Relaxed structures from a DFT study of O3 adsorbed on Si0.5Ge0.5(100), with OH on each dimer's Si and H on its Ge, on alternate sides of the row

They can include metastable forms and reference structures, such as a clean host or a free molecule. Learned potentials proposed many of the starting structures, and made any amorphous part.

A slab (Ge28H24O4Si28), relaxed in r2SCAN+rVV10 with the first 32 atoms held:
84
Lattice="11.0667 0 0 0 11.0667 0 0 0 28" pbc="T T F"
H 3.598 0.842 5.015
H 9.121 0.841 5.006
H 4.704 1.916 5.021
H 10.257 1.954 5.036
H 0.807 3.582 5.037
H 6.372 3.599 5.017
H 1.93 4.685 5.029
H 7.483 4.721 5.046
H 9.133 6.326 5.044
H 3.584 6.371 5
H 4.724 7.489 5.036
H 10.237 7.505 5.044
H 0.831 9.102 5.049
H 6.342 9.119 5.042
H 1.928 10.234 5.017
H 7.467 10.225 5.018
Ge 2.767 0 5.959
Ge 8.3 0 5.959
Si 0 2.767 5.959
Ge 5.533 2.767 5.959
Ge 2.767 5.533 5.959
Si 8.3 5.533 5.959
Si 0 8.3 5.959
Si 5.533 8.3 5.959
Si 1.383 1.383 7.343
Ge 6.917 1.383 7.343
Si 4.15 4.15 7.343
Ge 9.683 4.15 7.343
Si 1.383 6.917 7.343
Si 6.917 6.917 7.343
Ge 4.15 9.683 7.343
Ge 9.683 9.683 7.343
Si 2.723 2.809 8.674
Si 0.046 5.517 8.703
Ge 5.538 5.529 8.722
Ge 2.755 8.275 8.741
Si 8.257 8.305 8.688
Si 5.546 11.05 8.714
Ge 0 0.043 8.761
Ge 8.333 2.739 8.787
Ge 4.116 1.389 9.988
Ge 9.661 6.904 9.991
Si 1.365 4.133 10.129
Si 6.936 4.158 10.066
Si 1.398 9.697 10.058
Si 9.716 1.397 10.226
Ge 4.165 6.915 10.217
Ge 6.905 9.67 10.165
Ge 5.537 2.772 11.378
Si 8.283 5.54 11.366
Ge 11.053 8.325 11.371
Si 2.772 11.053 11.358
Si 0.036 2.768 11.57
Ge 2.727 5.492 11.609
Si 5.537 8.306 11.632
Ge 8.337 11.063 11.631
Si 1.45 1.291 12.809
Si 6.987 6.848 12.842
Si 4.088 9.767 12.838
Ge 6.831 1.426 12.948
Ge 9.636 4.228 12.859
Ge 1.292 6.981 12.931
Si 9.768 9.613 12.912
Ge 4.223 4.09 12.952
Si 4.984 0.456 14.13
Ge 3.252 2.179 14.131
Si 6.066 5.095 14.125
Si 10.53 6.034 14.141
Ge 8.801 7.782 14.117
Ge 2.258 8.888 14.114
Si 0.488 10.607 14.075
Ge 7.773 3.322 14.161
H 8.374 8.153 15.549
H 2.823 2.505 15.577
H 8.177 2.986 15.606
O 5.719 5.668 15.643
H 2.652 8.546 15.564
O 0.006 11.045 15.602
O 5.271 0.089 15.722
O 10.875 5.493 15.671
H 5.885 10.44 15.905
H 0.585 0.58 16.079
H 5.388 5.031 16.282
H 0.156 6.141 16.29
